Relaxed structures: Zn0.5Cd0.5Se/Hg0.25Zn0.25Cd0.0625Mg0.4375Se on InP(001)

Each layer is strained to the substrate's lattice, and an alloy is one quasirandom cell.

Bulk Hg0.25Zn0.25Cd0.0625Mg0.4375Se, strained in its (001) plane (1 Cd, 4 Hg, 7 Mg, 16 Se and 4 Zn atoms), relaxed in r2SCAN+rVV10:
32
Lattice="8.3226 0 0 0 8.3226 0 0 0 11.9716" pbc="T T T"
Mg 4.155 4.201 0.732
Zn 4.154 8.289 0.74
Hg 0.016 4.196 0.758
Zn 0.021 8.293 0.766
Se 2.091 8.2 2.132
Se 6.242 8.225 2.072
Se 6.172 4.213 2.278
Se 2.145 4.297 2.326
Hg 2.078 2.02 3.696
Hg 6.23 1.978 3.702
Zn 2.083 6.307 3.74
Mg 6.242 6.282 3.739
Se 4.106 6.26 5.16
Se 0.058 6.371 5.166
Se 8.316 1.986 5.344
Se 4.156 2.08 5.356
Mg 4.161 4.218 6.727
Cd 8.312 4.227 6.739
Mg 4.163 8.276 6.721
Zn 8.312 8.293 6.719
Se 2.016 8.236 8.106
Se 6.298 8.307 8.156
Se 2.131 4.232 8.273
Se 6.181 4.176 8.318
Hg 2.099 2.007 9.739
Mg 6.242 2.027 9.732
Mg 6.241 6.299 9.745
Mg 2.079 6.297 9.755
Se 4.159 6.315 11.242
Se 0 6.381 11.21
Se 4.229 2.009 11.349
Se 8.275 1.956 11.306

A superlattice of the two layers (13 Cd, 7 Hg, 9 Mg, 48 Se and 19 Zn atoms), relaxed in r2SCAN:
96
Lattice="8.3226 0 0 0 8.3226 0 0 0 35.5497" pbc="T T T"
Cd 0.05 4.199 0.753
Cd 4.113 4.215 0.78
Zn 0.043 8.32 0.772
Cd 4.112 8.306 0.834
Se 6.371 0.079 2.204
Se 6.25 4.093 2.32
Se 1.944 8.306 2.336
Se 2.073 4.187 2.45
Zn 2.043 2.051 3.707
Zn 6.287 2.051 3.675
Zn 2.04 6.28 3.758
Cd 6.297 6.287 3.773
Se 4.17 1.959 4.98
Se 8.321 2.081 5.111
Se 4.045 6.353 5.149
Se 0.131 6.241 5.286
Zn 0.035 0.049 6.535
Zn 4.125 0.047 6.524
Zn 0.034 4.11 6.541
Cd 4.116 4.103 6.532
Se 6.241 0.006 7.807
Se 2.08 0.126 7.932
Se 6.356 4.159 7.932
Se 1.955 4.045 8.06
Zn 2.043 2.044 9.467
Cd 6.3 2.038 9.487
Cd 2.033 6.288 9.465
Cd 6.297 6.288 9.478
Se 4.048 2.087 10.86
Se 0.132 1.948 11.018
Se 4.162 6.218 11.009
Se 0.006 6.346 11.166
Cd 4.111 0.044 12.516
Zn 0.041 0.034 12.565
Cd 0.04 4.096 12.559
Cd 4.104 4.095 12.562
Se 6.329 0.143 13.941
Se 1.989 0.007 14.079
Se 6.233 4.005 14.113
Se 2.073 4.137 14.246
Cd 6.233 6.29 15.423
Zn 2.071 2.017 15.529
Zn 6.238 2.01 15.536
Zn 2.074 6.286 15.471
Se 0.002 1.94 16.884
Se 4.145 1.99 16.899
Se 4.054 6.289 16.913
Se 0.093 6.36 16.889
Mg 4.117 4.147 18.33
Zn 4.126 8.297 18.322
Hg 0.021 4.147 18.355
Zn 0.032 8.301 18.362
Se 6.233 8.237 19.63
Se 2.089 8.222 19.749
Se 6.157 4.204 19.841
Se 2.141 4.285 19.945
Hg 2.081 2.025 21.328
Hg 6.229 1.977 21.291
Zn 2.091 6.312 21.336
Mg 6.242 6.285 21.295
Se 4.125 6.273 22.744
Se 0.048 6.377 22.742
Se 8.304 1.987 22.946
Se 4.172 2.093 22.961
Mg 4.169 4.235 24.313
Cd 8.314 4.239 24.327
Mg 4.17 8.287 24.306
Zn 8.311 8.29 24.316
Se 2.027 8.233 25.693
Se 6.293 8.305 25.747
Se 2.14 4.241 25.852
Se 6.181 4.176 25.9
Hg 2.111 2.012 27.321
Mg 6.241 2.028 27.306
Mg 2.09 6.296 27.345
Mg 6.231 6.292 27.319
Se 4.166 6.303 28.829
Se 8.317 6.384 28.763
Se 4.24 2.014 28.937
Se 8.272 1.967 28.873
Hg 0.001 4.21 30.296
Mg 4.155 4.198 30.307
Zn 0.016 8.294 30.291
Zn 4.169 8.285 30.292
Se 6.259 8.213 31.629
Se 2.084 8.188 31.654
Se 6.177 4.24 31.848
Se 2.129 4.323 31.863
Hg 2.061 2.023 33.178
Hg 6.266 1.982 33.235
Zn 2.059 6.324 33.299
Mg 6.27 6.298 33.334
Se 4.093 6.288 34.687
Se 4.141 2.08 34.819
Se 0.078 6.38 34.78
Se 0.03 1.976 34.889
